Relaxed structures from a DFT study of the reaction PH2* → PH* + H* (decomposition of an adsorbed fragment; the group's H moves to a surface Si atom that is two bonds from its site, and its P atom bonds to a surface Si atom that is bonded to its site) at the two atoms of one dimer (Si-PH2 and Si-H) on otherwise clean Si(001)-2×1, strained by +1.5% in its plane

They can include metastable forms and reference structures, such as a clean host or a free molecule. Learned potentials proposed many of the starting structures, and made any amorphous part.

A slab (H35PSi112), relaxed in r2SCAN+rVV10 with the first 64 atoms held:
148
Lattice="15.6054 0 0 0 15.6054 0 0 0 25" pbc="T T F"
H 1.951 0.807 6
H 5.852 0.807 6
H 9.753 0.807 6
H 13.655 0.807 6
H 1.951 3.094 6
H 5.852 3.094 6
H 9.753 3.094 6
H 13.655 3.094 6
H 1.951 4.708 6
H 5.852 4.708 6
H 9.753 4.708 6
H 13.655 4.708 6
H 1.951 6.996 6
H 5.852 6.996 6
H 9.753 6.996 6
H 13.655 6.996 6
H 1.951 8.61 6
H 5.852 8.61 6
H 9.753 8.61 6
H 13.655 8.61 6
H 1.951 10.897 6
H 5.852 10.897 6
H 9.753 10.897 6
H 13.655 10.897 6
H 1.951 12.511 6
H 5.852 12.511 6
H 9.753 12.511 6
H 13.655 12.511 6
H 1.951 14.798 6
H 5.852 14.798 6
H 9.753 14.798 6
H 13.655 14.798 6
Si 1.951 1.951 6.955
Si 5.852 1.951 6.955
Si 9.753 1.951 6.955
Si 13.655 1.951 6.955
Si 1.951 5.852 6.955
Si 5.852 5.852 6.955
Si 9.753 5.852 6.955
Si 13.655 5.852 6.955
Si 1.951 9.753 6.955
Si 5.852 9.753 6.955
Si 9.753 9.753 6.955
Si 13.655 9.753 6.955
Si 1.951 13.655 6.955
Si 5.852 13.655 6.955
Si 9.753 13.655 6.955
Si 13.655 13.655 6.955
Si 0 1.951 8.3
Si 3.901 1.951 8.3
Si 7.803 1.951 8.3
Si 11.704 1.951 8.3
Si 0 5.852 8.3
Si 3.901 5.852 8.3
Si 7.803 5.852 8.3
Si 11.704 5.852 8.3
Si 0 9.753 8.3
Si 3.901 9.753 8.3
Si 7.803 9.753 8.3
Si 11.704 9.753 8.3
Si 0 13.655 8.3
Si 3.901 13.655 8.3
Si 7.803 13.655 8.3
Si 11.704 13.655 8.3
Si 15.537 0 9.641
Si 3.963 3.904 9.648
Si 3.913 7.795 9.633
Si 7.752 7.8 9.631
Si 11.751 7.785 9.619
Si 15.554 7.798 9.632
Si 3.954 11.713 9.623
Si 7.783 11.709 9.63
Si 11.785 11.719 9.618
Si 15.596 11.707 9.64
Si 7.785 3.906 9.657
Si 11.731 3.913 9.67
Si 15.574 3.903 9.652
Si 3.924 15.601 9.657
Si 7.748 15.599 9.658
Si 11.695 15.595 9.666
Si 9.76 7.761 10.828
Si 9.8 11.744 10.828
Si 1.914 0.001 10.88
Si 1.975 3.9 10.88
Si 1.923 7.801 10.88
Si 1.987 11.707 10.879
Si 9.747 3.933 10.953
Si 9.705 15.57 10.951
Si 13.619 0 11.092
Si 5.882 3.908 11.108
Si 13.66 3.909 11.107
Si 5.821 7.784 11.06
Si 13.648 7.791 11.074
Si 5.86 11.731 11.055
Si 13.69 11.708 11.076
Si 5.837 15.593 11.117
Si 9.88 9.752 11.984
Si 9.726 1.948 12.221
Si 1.942 1.951 12.189
Si 1.942 5.851 12.188
Si 1.973 9.754 12.183
Si 1.945 13.656 12.188
Si 9.726 5.907 12.273
Si 9.696 13.596 12.27
Si 13.697 9.747 12.446
Si 5.823 9.761 12.378
Si 13.64 1.949 12.498
Si 5.847 1.951 12.502
Si 5.851 5.87 12.513
Si 13.633 5.864 12.509
Si 5.862 13.632 12.529
Si 13.655 13.651 12.485
Si 7.998 9.768 13.291
Si 11.613 9.745 13.591
Si 0.108 1.849 13.719
Si 7.902 1.859 13.747
Si 11.568 2.036 13.73
Si 3.774 2.053 13.719
Si 3.774 5.747 13.713
Si 0.109 5.96 13.717
Si 0.136 9.65 13.701
Si 3.811 9.858 13.71
Si 3.776 13.548 13.717
Si 11.588 13.575 13.722
Si 0.114 13.756 13.72
Si 11.555 5.855 13.755
Si 7.873 6.017 13.843
Si 7.899 13.584 13.856
Si 0.99 3.905 14.441
Si 2.914 7.808 14.434
Si 1.003 11.703 14.439
Si 2.899 15.602 14.446
Si 8.772 3.928 14.488
Si 10.667 15.595 14.465
Si 8.575 8.138 14.848
Si 8.53 11.421 14.844
Si 10.968 7.872 14.865
Si 10.928 11.606 14.864
Si 10.992 3.931 15.042
Si 0.67 0 15.131
Si 3.218 3.902 15.133
Si 0.687 7.81 15.124
Si 3.232 11.7 15.131
Si 8.459 15.565 15.082
H 6.62 9.758 16.14
H 11.47 7.971 16.268
H 11.456 11.555 16.259
P 7.999 9.767 16.516

A slab (H35PSi112), relaxed in r2SCAN+rVV10 with the first 64 atoms held:
148
Lattice="15.6054 0 0 0 15.6054 0 0 0 25" pbc="T T F"
H 1.951 0.807 6
H 5.852 0.807 6
H 9.753 0.807 6
H 13.655 0.807 6
H 1.951 3.094 6
H 5.852 3.094 6
H 9.753 3.094 6
H 13.655 3.094 6
H 1.951 4.708 6
H 5.852 4.708 6
H 9.753 4.708 6
H 13.655 4.708 6
H 1.951 6.996 6
H 5.852 6.996 6
H 9.753 6.996 6
H 13.655 6.996 6
H 1.951 8.61 6
H 5.852 8.61 6
H 9.753 8.61 6
H 13.655 8.61 6
H 1.951 10.897 6
H 5.852 10.897 6
H 9.753 10.897 6
H 13.655 10.897 6
H 1.951 12.511 6
H 5.852 12.511 6
H 9.753 12.511 6
H 13.655 12.511 6
H 1.951 14.798 6
H 5.852 14.798 6
H 9.753 14.798 6
H 13.655 14.798 6
Si 1.951 1.951 6.955
Si 5.852 1.951 6.955
Si 9.753 1.951 6.955
Si 13.655 1.951 6.955
Si 1.951 5.852 6.955
Si 5.852 5.852 6.955
Si 9.753 5.852 6.955
Si 13.655 5.852 6.955
Si 1.951 9.753 6.955
Si 5.852 9.753 6.955
Si 9.753 9.753 6.955
Si 13.655 9.753 6.955
Si 1.951 13.655 6.955
Si 5.852 13.655 6.955
Si 9.753 13.655 6.955
Si 13.655 13.655 6.955
Si 0 1.951 8.3
Si 3.901 1.951 8.3
Si 7.803 1.951 8.3
Si 11.704 1.951 8.3
Si 0 5.852 8.3
Si 3.901 5.852 8.3
Si 7.803 5.852 8.3
Si 11.704 5.852 8.3
Si 0 9.753 8.3
Si 3.901 9.753 8.3
Si 7.803 9.753 8.3
Si 11.704 9.753 8.3
Si 0 13.655 8.3
Si 3.901 13.655 8.3
Si 7.803 13.655 8.3
Si 11.704 13.655 8.3
Si 15.538 0 9.64
Si 3.964 3.904 9.648
Si 3.912 7.794 9.632
Si 7.752 7.8 9.632
Si 11.75 7.786 9.62
Si 15.555 7.798 9.632
Si 3.953 11.714 9.622
Si 7.784 11.709 9.631
Si 11.784 11.719 9.619
Si 15.597 11.707 9.64
Si 7.785 3.906 9.657
Si 11.731 3.913 9.67
Si 15.575 3.903 9.651
Si 3.925 15.602 9.656
Si 7.748 15.599 9.658
Si 11.695 15.595 9.667
Si 9.759 7.763 10.833
Si 9.8 11.741 10.833
Si 1.914 0.002 10.879
Si 1.976 3.901 10.88
Si 1.923 7.802 10.88
Si 1.987 11.707 10.879
Si 9.748 3.934 10.954
Si 9.704 15.567 10.953
Si 13.62 0.002 11.091
Si 5.882 3.908 11.108
Si 13.661 3.908 11.106
Si 5.82 7.782 11.057
Si 13.649 7.79 11.073
Si 5.858 11.732 11.052
Si 13.691 11.71 11.076
Si 5.837 15.592 11.117
Si 9.884 9.752 11.997
Si 9.726 1.947 12.222
Si 1.942 1.951 12.188
Si 1.943 5.851 12.188
Si 1.975 9.755 12.185
Si 1.945 13.657 12.187
Si 9.726 5.907 12.277
Si 9.694 13.595 12.275
Si 13.703 9.747 12.444
Si 5.817 9.76 12.373
Si 13.641 1.949 12.498
Si 5.846 1.95 12.503
Si 5.852 5.87 12.514
Si 13.636 5.863 12.507
Si 5.862 13.631 12.529
Si 13.657 13.653 12.484
Si 7.988 9.768 13.287
Si 11.622 9.744 13.596
Si 0.109 1.849 13.719
Si 7.902 1.858 13.748
Si 11.568 2.035 13.731
Si 3.773 2.053 13.718
Si 3.775 5.748 13.713
Si 0.111 5.961 13.718
Si 0.139 9.65 13.701
Si 3.813 9.858 13.713
Si 3.776 13.548 13.716
Si 11.592 13.579 13.722
Si 0.115 13.758 13.72
Si 11.561 5.849 13.755
Si 7.872 6.022 13.847
Si 7.894 13.576 13.861
Si 0.989 3.905 14.443
Si 2.915 7.808 14.436
Si 1.006 11.704 14.436
Si 2.898 15.602 14.446
Si 8.775 3.932 14.487
Si 10.669 15.595 14.469
Si 8.544 11.419 14.847
Si 10.986 7.867 14.867
Si 8.593 8.141 14.853
Si 10.942 11.609 14.867
Si 10.995 3.929 15.048
Si 0.668 0.001 15.134
Si 3.218 3.902 15.133
Si 0.686 7.81 15.127
Si 3.234 11.7 15.13
Si 8.46 15.563 15.083
H 11.48 7.962 16.273
P 7.746 9.761 16.316
H 11.465 11.562 16.264
H 8.624 9.768 17.437
